Relaxed structures: amorphous Ti63Bi25W7Zr5 oxide

A learned potential made each cell by melting and quenching, and DFT then relaxed it at 0 K.

A cell of the glass, with its volume free (Bi8O64Ti21W2Zr2), relaxed in r2SCAN+rVV10:
97
Lattice="11.0659 0 0 0 11.0659 0 0 0 11.0659" pbc="T T T"
O 5.294 5.59 0.198
O 8.954 3.2 0.325
O 2.586 6.634 0.42
Ti 2.293 2.423 0.653
O 7.081 1.117 0.819
Ti 3.99 4.913 1.144
Bi 8.738 10.905 1.082
O 0.887 8.31 1.204
O 0.494 2.658 1.291
Bi 5.047 0.193 1.372
O 6.798 7.728 1.377
O 3.204 1.327 1.782
O 5.066 3.706 1.96
O 2.422 3.809 2.087
Ti 1.815 7.022 2.085
O 0.613 5.736 2.341
O 3.568 6.079 2.69
O 6.937 10.102 2.729
O 9.914 4.143 2.804
Ti 0.678 3.754 2.94
Bi 9.557 6.27 2.932
W 6.517 8.298 2.982
O 4.664 8.653 3.147
O 5.407 1.1 3.317
O 8.214 1.749 3.536
Bi 4.015 2.754 3.56
O 5.905 6.625 3.905
O 2.119 7.75 3.942
O 8.092 7.96 3.875
O 10.947 2.317 3.963
Ti 3.985 7.146 4.074
Ti 9.252 2.993 4.201
O 8.31 4.909 4.385
Zr 6.985 0.343 4.487
O 1.38 4.401 4.609
O 10.542 6.92 4.705
O 2.355 0.522 4.949
O 5.582 3.97 5.008
Ti 6.769 5.398 5.145
O 8.763 10.53 5.069
O 6.017 9.744 5.356
Ti 0.981 7.766 5.483
Bi 10.557 0.344 5.847
O 3.99 6.46 5.774
O 11.028 9.191 5.928
Bi 8.825 8.388 6.036
O 4.155 2.223 6.086
O 9.285 2.415 6.087
O 6.676 1.43 6.159
Ti 1.182 4.363 6.381
O 7.042 6.761 6.372
W 2.707 1.197 6.517
O 1.362 2.461 6.551
Ti 5.92 2.976 6.593
O 1.28 6.345 6.738
O 2.425 8.489 6.651
O 7.3 4.276 6.844
Ti 5.638 9.751 7.134
O 3.915 10.827 7.234
O 10.628 4.42 7.282
Ti 3.147 6.647 7.383
O 2.717 4.564 7.46
O 1.519 0.003 7.61
O 7.476 9.466 7.587
Ti 9.171 2.984 7.84
O 9.307 6.774 7.817
O 4.692 8.384 7.824
O 9.711 10.963 7.922
Ti 7.7 5.948 7.961
Ti 2.653 9.457 8.235
O 5.398 3.265 8.397
O 3.196 2.047 8.466
O 6.016 0.056 8.553
O 4.3 5.8 8.707
Ti 7.94 10.9 8.716
O 10.512 2.253 8.777
O 7.905 1.88 8.857
Ti 3.743 3.883 8.866
Ti 10.412 5.488 8.865
O 8.733 4.558 8.972
O 2.612 7.691 9.041
Ti 4.371 0.724 9.157
Zr 0.264 0.286 9.292
O 6.927 6.754 9.294
O 1.063 9.518 9.584
O 3.596 10.292 9.743
O 11.009 6.947 9.877
Bi 5.071 7.341 10.047
O 0.136 4.377 10.073
O 8.086 10.097 10.288
O 1.495 1.517 10.357
Ti 1.314 7.828 10.483
Bi 6.957 2.912 10.635
O 4.866 1.55 10.688
O 3.241 3.811 10.685
O 10.106 0.78 10.848
Ti 10.533 2.794 10.784

A cell of the glass, with its volume free (Bi8O65Ti21W3Zr), relaxed in r2SCAN+rVV10:
98
Lattice="10.8161 0 0 0 10.8161 0 0 0 10.8161" pbc="T T T"
Ti 8.014 8.074 0.083
O 7.178 9.653 0.122
O 3.82 6.084 0.182
O 3.836 9.272 0.173
O 9.633 0.679 0.306
O 6.921 1.694 0.589
Ti 1.094 1.559 0.672
O 2.751 2.169 0.679
O 10.018 6.533 0.672
W 0.908 6.831 0.668
Ti 4.553 7.71 0.736
Bi 4.61 0.937 1.022
O 7.375 4.471 1.148
O 0.801 8.685 1.18
O 9.28 9.254 1.36
Zr 7.962 0.088 1.577
O 0.143 2.843 1.769
O 5.022 3.021 1.761
O 7.759 7.216 1.844
Bi 3.079 4.34 1.855
O 0.661 0.444 2.209
Ti 6.827 3.127 2.186
O 1.636 6.269 2.19
O 8.429 2.054 2.413
O 4.756 7.666 2.479
O 6.146 10.782 2.651
Ti 0.078 9.584 2.896
O 3.441 0.484 3.03
Ti 10.239 1.822 3.097
O 9.415 10.796 3.441
W 8.388 7.39 3.503
O 10.131 7.791 3.51
O 3.053 3.092 3.604
O 4.23 5.256 3.575
O 6.582 3.707 3.981
Ti 4.955 10.702 4.048
Ti 4.158 7.098 4.139
O 7.623 8.794 4.2
O 1.152 9.473 4.264
O 9.363 3.088 4.443
O 8.244 5.849 4.424
O 3.866 9.096 4.368
Ti 2.649 1.52 4.492
O 0.791 1.839 4.471
O 5.006 1.632 4.617
Ti 4.635 3.583 4.66
O 1.075 4.429 5.125
O 2.631 7.151 5.247
Ti 8.058 4.121 5.339
O 5.542 7.138 5.274
Bi 8.162 0.192 5.553
Ti 2.483 9.197 5.621
Ti 0.025 3.187 5.728
O 5.823 10.089 5.659
O 2.746 0.209 5.866
O 3.275 2.781 5.931
Bi 0.713 6.392 5.95
O 4.944 4.674 6.115
O 7.31 2.763 6.361
O 9.89 1.294 6.462
O 9.537 4.413 6.54
O 9.089 9.406 6.548
Ti 5.604 6.18 6.801
O 7.293 5.522 6.911
O 1.048 8.624 6.958
O 3.888 8.937 7.081
O 0.813 2.817 7.478
W 5.541 9.752 7.466
O 6.925 0.356 7.616
O 9.762 6.959 7.635
Ti 10.18 8.797 7.758
Bi 3.366 2.112 7.933
O 1.514 5.615 7.862
O 6.392 8.29 7.912
Ti 7.018 2.245 8.052
Ti 10.418 1.381 8.172
Ti 8.744 5.561 8.169
O 4.484 6.27 8.354
O 5.326 2.618 8.472
O 10.796 10.468 8.648
O 4.639 10.709 8.793
O 8.786 1.754 8.851
Ti 0.9 4.088 8.99
O 7.565 3.869 9.053
O 2.947 3.963 9.086
O 10.011 4.592 9.192
Ti 2.936 5.846 9.184
Bi 2.659 9.531 9.216
O 7.964 6.419 9.607
O 9.508 8.673 9.688
O 1.863 7.496 9.847
O 0.459 2.378 9.851
Bi 6.203 5.206 10.221
O 1.375 5.176 10.549
O 1.412 10.725 10.623
Bi 8.957 3.002 10.677
Ti 10.458 9.911 10.731
O 6.143 7.383 10.791

A cell of the glass, with its volume free (Bi8O64Ti21W2Zr2), relaxed in r2SCAN+rVV10:
97
Lattice="10.7418 0 0 0 10.7418 0 0 0 10.7418" pbc="T T T"
O 2.942 0.462 0.226
O 0.061 2.75 0.38
O 10.226 7.218 0.428
O 2.933 3.937 0.462
O 6.334 4.237 0.56
O 7.353 6.931 0.611
W 3.262 2.122 0.871
Ti 3.152 7.668 1.034
O 1.915 9.1 1.002
O 4.973 8.312 1.079
O 8.882 4.885 1.317
O 8.155 0.974 1.47
Bi 0.384 4.545 1.617
Ti 8.887 7.822 1.56
O 4.833 1.998 1.732
O 9.969 9.275 2.017
O 2.059 2.14 2.142
O 1.577 7.004 2.203
O 7.245 8.871 2.194
Bi 10.355 1.221 2.257
Bi 5.247 4.234 2.543
O 4.002 6.755 2.575
Ti 0.907 8.903 2.626
Ti 5.784 7.608 2.809
Bi 7.213 0.126 3.13
O 6.586 6.012 3.142
O 9.332 6.846 3.084
O 10.002 3.326 3.171
O 6.981 3.281 3.317
O 2.258 4.73 3.284
O 1.273 10.534 3.279
Zr 8.401 4.628 3.375
W 2.435 6.396 3.858
O 9.109 0.305 3.968
O 2.369 8.409 4.045
O 5.574 8.545 4.33
O 4.357 3.128 4.491
O 10.683 8.823 4.722
O 0.833 6.333 4.884
O 3.809 6.046 5.027
Ti 9.648 7.276 4.993
Ti 1.764 9.896 5.119
O 8.73 5.522 5.174
O 8.295 8.596 5.28
O 3.021 0.439 5.394
Bi 4.921 1.235 5.723
Ti 3.811 4.263 5.741
Ti 9.479 10.173 5.729
O 0.373 0.27 5.869
O 7.957 0.583 6.241
O 2.004 4.266 6.188
Bi 6.401 8.702 6.319
O 8.189 3.391 6.621
Ti 0.748 5.529 6.704
O 2.034 8.867 6.69
O 5.275 4.635 6.791
O 6.816 6.696 6.827
O 9.996 6.849 6.811
O 3.932 2.6 7.045
Bi 1.517 1.867 7.127
Zr 8.383 5.289 7.273
O 4.112 7.306 7.416
Ti 8.295 1.852 7.49
O 10.358 4.478 7.595
O 9.43 9.66 7.568
O 4.853 10.693 7.556
O 10.2 1.912 8.111
O 6.49 2.236 8.118
Ti 5.444 6.241 8.086
Ti 2.565 8.02 8.107
O 1.627 6.271 8.157
Ti 5.15 3.388 8.332
O 2.196 0.438 8.606
O 6.697 4.929 8.777
O 1.72 3.321 8.873
O 4.137 4.962 8.956
O 8.886 6.262 9.13
Ti 4.214 0.126 9.178
O 8.199 0.751 9.194
O 5.978 7.711 9.176
O 0.773 8.538 9.174
Ti 9.34 10.105 9.321
Ti 10.433 3.299 9.408
O 3.362 9.13 9.432
Ti 10.574 6.805 9.49
Ti 2.434 4.826 9.616
O 4.378 2.123 9.704
O 8.651 3.593 9.66
Ti 1.566 10.052 10.029
O 0.462 5.105 10.082
O 5.768 10.446 10.268
O 10.718 0.053 10.399
O 8.3 9.067 10.38
O 2.772 6.611 10.457
Bi 6.858 1.722 10.596
Ti 7.707 5.15 10.598
Ti 6.453 8.598 10.612

A cell of the glass, with its volume free (Bi10O67Ti21W2Zr2), relaxed in r2SCAN+rVV10:
102
Lattice="10.8922 0 0 0 10.8922 0 0 0 10.8922" pbc="T T T"
Ti 10.405 2.047 0.115
O 7.428 4.346 0.209
O 5.716 9.086 0.23
O 1.063 9.179 0.228
O 5.215 2.541 0.291
O 2.696 3.662 0.36
O 7.58 6.96 0.37
O 0.141 3.901 0.621
Ti 10.056 9.57 0.796
Bi 9.273 5.54 0.99
O 8.207 9.734 1.098
O 10.272 7.728 1.191
O 3.241 8.278 1.163
O 4.024 0.111 1.26
Ti 1.272 7.513 1.267
O 9.239 1.772 1.418
Bi 6.003 5.624 1.53
O 0.837 1.7 1.584
W 4.627 9.3 1.685
Zr 5.392 1.802 2.249
O 10.419 10.407 2.399
Bi 1.582 3.773 2.462
O 0.908 5.916 2.463
O 5.511 7.912 2.718
O 5.241 3.804 2.827
O 7.924 5.177 2.758
O 5.879 10.567 2.751
Ti 10.382 1.658 2.928
O 1.331 8.244 2.972
O 7.215 1.944 3.087
Bi 1.685 10.373 3.06
O 10.314 3.42 3.269
O 3.68 5.98 3.426
Bi 7.962 10.466 3.412
O 3.79 9.437 3.576
O 4.163 1.277 3.822
O 8.181 8.155 3.972
O 1.278 1.669 4.075
Bi 8.113 3.656 4.209
Ti 1.244 6.691 4.196
Ti 4.403 7.485 4.251
Ti 4.625 4.631 4.447
O 3.222 3.471 4.479
O 9.602 0.905 4.606
Ti 4.873 10.594 4.739
O 10.502 7.014 4.998
Ti 2.725 1.868 5.096
O 1.521 5.139 5.108
O 5.501 6.3 5.105
O 2.621 7.614 5.101
O 6.625 0.03 5.17
O 0.963 10.22 5.167
O 6.147 3.793 5.396
W 8.781 7.515 5.507
O 7.99 5.902 5.755
O 4.833 8.878 5.755
O 3.481 0.306 5.944
O 9.703 9.266 6.14
Ti 10.352 0.153 6.157
O 4.046 4.842 6.488
O 7.436 8.428 6.574
Bi 2.363 9.22 6.619
O 2.117 2.699 6.744
Ti 2.248 4.785 6.749
O 9.957 2.169 6.87
Zr 6.223 5.138 6.97
Bi 7.191 1.267 7.054
O 0.183 4.808 7.335
O 2.007 6.553 7.525
Ti 5.644 8.732 7.477
O 0.797 0.278 7.626
O 9.425 7.248 7.556
O 5.676 10.783 7.586
O 8.827 10.882 7.621
O 8.072 4.111 7.868
O 5.502 6.847 7.879
Ti 9.923 3.479 7.993
Ti 8.718 9.048 7.988
Ti 0.136 6.592 8.15
Ti 1.97 1.708 8.317
O 0.77 8.535 8.436
O 4.136 8.996 8.483
O 5.719 4.04 8.682
O 3.752 2.118 8.868
O 2.772 4.596 8.888
O 7.027 8.985 8.884
O 0.793 2.764 9.217
O 6.85 1.608 9.259
Bi 3.628 6.813 9.258
O 2.438 0.094 9.412
Ti 7.317 3.373 9.544
Ti 0.899 10.059 9.46
Bi 4.859 0.357 9.581
O 9.227 2.875 9.708
O 10.651 5.72 9.655
O 9.285 8.899 9.811
Ti 4.227 3.654 10.065
Ti 1.412 4.574 10.246
O 10.526 0.238 10.405
O 4.707 5.378 10.626
Ti 7.551 8.628 10.664
O 1.902 6.265 10.885

A cell of the glass, with its volume free (Bi8O67Ti22W3Zr), relaxed in r2SCAN+rVV10:
101
Lattice="11.169 0 0 0 11.169 0 0 0 11.169" pbc="T T T"
Bi 7.801 2.25 0.16
Ti 5.653 6.984 0.174
O 7.593 8.024 0.324
O 0.376 5.419 0.418
O 2.766 2.58 0.526
O 2.291 8.665 0.473
O 6.634 10.903 0.517
O 5.216 8.845 0.701
O 6.622 5.59 0.889
O 9.857 3.332 0.97
Bi 4.909 4.037 1.128
O 3.988 0.18 1.435
O 4.161 6.583 1.394
Ti 2.194 1.107 1.584
Ti 9.953 10.889 1.628
Ti 6.862 9.248 1.709
O 0.07 9.573 1.691
O 6.849 3.205 1.984
O 0.308 1.135 2.081
O 1.584 6.869 2.124
O 8.952 1.342 2.186
Ti 1.677 8.863 2.226
O 8.465 9.933 2.329
O 9.76 6.064 2.365
Ti 10.357 2.54 2.549
O 0.668 3.927 2.567
W 0.273 5.671 2.657
O 6.344 7.694 2.799
Bi 7.465 5.103 2.885
O 2.078 10.677 2.86
O 2.76 2.224 3.019
O 5.96 10.36 3.036
Ti 4.661 7.096 3.133
O 3.579 8.7 3.177
Ti 4.143 10.51 3.168
O 5.323 5.238 3.298
Bi 7.79 0.271 4.013
O 0.875 8.673 3.994
O 10.051 10.985 4.054
O 9.874 3.244 4.203
Ti 0.577 10.59 4.278
O 0.445 5.899 4.446
O 3.978 0.478 4.514
W 3.002 2.196 4.827
O 1.296 1.025 4.937
O 4.501 3.203 4.874
O 4.044 6.626 4.905
O 1.83 3.536 5.306
Ti 4.898 5.036 5.311
O 6.771 4.725 5.385
O 7.336 9.879 5.37
Bi 10.951 4.067 5.838
Bi 1.592 7.87 5.874
O 7.54 1.944 6.143
O 0.838 10.016 6.101
O 3.093 1.534 6.645
O 10.808 2.012 6.844
Ti 6.821 3.57 6.812
Zr 1.155 0.624 7.021
O 10.933 7.422 6.978
O 4.779 4.668 7.054
O 3.224 9.163 7.065
Ti 6.946 10.101 7.063
O 6.001 8.434 7.185
O 8.807 10.979 7.219
Ti 8.992 1.643 7.294
O 8.758 3.774 7.268
O 5.442 11.084 7.327
O 5.664 2.499 7.911
Ti 4.403 1.195 8.115
W 4.434 8.384 8.16
O 3.64 6.845 8.298
O 6.764 4.728 8.439
O 11.08 11.024 8.583
O 2.409 0.632 8.698
Ti 8.55 4.97 8.697
O 8.516 6.838 8.657
Ti 10.549 7.248 8.679
O 10.512 5.315 9.002
O 7.479 9.907 9.033
O 8.77 1.49 9.079
O 3.416 3.083 9.06
Ti 4.989 4.14 9.06
Ti 9.388 10.741 9.194
O 0.98 7.516 9.498
O 9.721 8.826 9.477
O 5.962 7.608 9.588
O 3.991 9.425 9.64
Ti 7.785 8.232 9.695
Bi 1.653 9.855 9.813
O 4.679 0.754 9.891
O 0.601 2.959 9.896
Ti 2.186 2.089 10.04
O 8.681 4.121 10.261
O 4.609 5.459 10.35
O 5.855 3.203 10.506
Ti 10.637 4.195 10.611
Bi 2.26 6.533 10.991
O 1.67 0.435 11.101
Ti 4.97 10.625 11.133
O 9.583 11.074 11.059

A cell of the glass, with its volume free (Bi8O64Ti21W2Zr2), relaxed in r2SCAN+rVV10:
97
Lattice="10.7604 0 0 0 10.7604 0 0 0 10.7604" pbc="T T T"
O 8.734 3.655 0.191
Ti 9.65 5.234 0.185
Bi 9.268 8.849 0.195
O 10.572 0.95 0.28
Zr 2.02 3.575 0.294
O 6.84 2.024 0.634
Ti 8.76 1.694 0.684
O 7.134 7.991 0.807
O 5.269 6.387 0.88
O 4.856 9.285 1.138
O 0.273 4.332 1.175
O 2.182 10.269 1.153
O 8.19 0.037 1.425
Bi 5.684 3.614 1.418
O 2.962 5.251 1.47
O 8.957 6.039 1.75
Ti 0.743 0.45 1.862
O 1.599 2.206 1.864
O 10.322 9.562 1.883
W 3.273 9.134 2.112
Ti 6.055 7.88 2.393
O 9.799 1.746 2.494
O 1.947 7.832 2.521
O 7.369 3.964 2.678
Ti 0.318 3.288 2.881
O 4.225 7.546 2.904
Ti 8.725 0.215 3.269
Ti 8.254 5.362 3.298
Ti 2.818 6.097 3.259
O 6.361 9.237 3.435
O 1.378 4.842 3.479
O 6.682 6.503 3.512
O 3.544 10.13 3.505
O 0.776 10.758 3.674
O 7.308 1.022 3.836
O 9.708 4.105 3.843
Bi 0.039 8.362 3.778
O 4.185 5.301 4.105
O 8.836 9.375 4.375
O 1.034 2.579 4.502
O 9.635 6.471 4.541
Ti 0.172 5.304 4.932
O 1.552 6.761 5.01
Bi 5.653 10.716 4.977
O 9.577 0.78 5.205
Ti 5.778 5.73 5.154
Ti 0.629 1.058 5.325
O 5.771 2.368 5.305
O 7.38 4.849 5.264
Bi 7.829 2.762 5.716
Bi 3.804 2.876 5.944
O 0.193 8.955 5.939
O 2.082 0.204 6.087
O 6.053 7.114 6.301
W 8.969 9.751 6.32
O 10.142 4.54 6.43
O 7.318 10.547 6.4
O 4.839 4.766 6.538
Ti 1.488 7.781 6.706
O 4.531 9.322 6.816
O 1.91 4.666 6.981
O 4.31 1.118 7.125
O 3.33 6.892 7.085
O 8.593 8.222 7.091
O 0.286 2.123 7.179
Ti 3.09 10.512 7.517
Bi 8.719 5.815 7.632
Ti 4.968 7.789 7.575
O 9.764 10.621 7.685
O 7.726 3.733 7.837
Ti 0.536 3.825 7.852
Ti 3.514 5.177 7.919
O 0.481 7.062 7.958
O 2.182 8.884 8.04
O 3.676 3.3 8.153
O 2.19 0.809 8.771
Zr 0.187 0.925 9.011
O 5.984 1.885 9.028
O 10.162 4.882 8.993
Ti 4.172 1.744 9.122
O 4.753 6.257 9.087
O 6.13 8.25 9.104
O 4.304 10.596 9.395
O 0.911 2.921 9.527
Ti 7.327 3.03 9.486
O 8.697 1.565 9.572
Ti 1.136 8.015 9.555
O 2.539 5.172 9.669
O 0.301 9.57 9.699
O 8.203 6.284 9.834
Ti 6.465 6.657 10.23
O 6.34 4.491 10.304
Bi 6.119 10.154 10.281
O 2.731 7.836 10.646
O 10.682 7.118 10.657
O 3.771 2.566 10.751
Ti 3.594 6.285 10.757
